Relaxed crystal structures

Ti4Ag3 (I4/mmm), relaxed in r2SCAN:
{"group": "I4/mmm", "cell": {"a": 2.904, "c": 28.389}, "sites": [["Ti", "4e", 0, 0, 0.4264], ["Ti", "4e", 0, 0, 0.1399], ["Ag", "2a", 0, 0, 0], ["Ag", "4e", 0, 0, 0.2866]]}

Ti4Pt3 (I4/mmm), relaxed in PBEsol:
{"group": "I4/mmm", "cell": {"a": 3.263, "c": 20.347}, "sites": [["Ti", "4e", 0, 0, 0.4312], ["Ti", "4e", 0, 0, 0.2884], ["Pt", "2a", 0, 0, 0], ["Pt", "4e", 0, 0, 0.1406]]}

Ti4Os3 (I4/mmm), relaxed in r2SCAN:
{"group": "I4/mmm", "cell": {"a": 3.086, "c": 21.862}, "sites": [["Ti", "4e", 0, 0, 0.4296], ["Ti", "4e", 0, 0, 0.2903], ["Os", "2a", 0, 0, 0], ["Os", "4e", 0, 0, 0.1415]]}

Ti4Os3 (R-3), relaxed in r2SCAN:
{"group": "R-3", "cell": {"a": 11.602, "c": 5.356}, "sites": [["Ti", "3a", 0, 0, 0], ["Ti", "3b", 0, 0, 0.5], ["Ti", "18f", 0.0484, 0.2411, 0.1674], ["Os", "18f", 0.0472, 0.2369, 0.6692]]}

Ti4Re3 (I4/mmm), relaxed in PBEsol:
{"group": "I4/mmm", "cell": {"a": 3.118, "c": 21.647}, "sites": [["Ti", "4e", 0, 0, 0.43], ["Ti", "4e", 0, 0, 0.2928], ["Re", "2a", 0, 0, 0], ["Re", "4e", 0, 0, 0.1435]]}

Ti4C3 (R-3m), relaxed in PBEsol:
{"group": "R-3m", "cell": {"a": 3.066, "c": 29.001}, "sites": [["Ti", "6c", 0, 0, 0.1225], ["Ti", "6c", 0, 0, 0.3741], ["C", "3a", 0, 0, 0], ["C", "6c", 0, 0, 0.2468]]}

Ti4Ir3 (C2/m), relaxed in PBEsol:
{"group": "C2/m", "cell": {"a": 23.375, "b": 2.961, "c": 6.025, "beta": 97.44}, "sites": [["Ti", "4i", 0.5713, 0, 0.0186], ["Ti", "4i", 0.5713, 0, 0.5525], ["Ti", "4i", 0.7126, 0, 0.1102], ["Ti", "4i", 0.7124, 0, 0.6025], ["Ir", "4i", 0.0097, 0, 0.2547], ["Ir", "4i", 0.141, 0, 0.3204], ["Ir", "4i", 0.1472, 0, 0.8237]]}

Ti4Ru3 (I4/mmm), relaxed in r2SCAN:
{"group": "I4/mmm", "cell": {"a": 3.069, "c": 21.849}, "sites": [["Ti", "4e", 0, 0, 0.4297], ["Ti", "4e", 0, 0, 0.2906], ["Ru", "2a", 0, 0, 0], ["Ru", "4e", 0, 0, 0.1406]]}
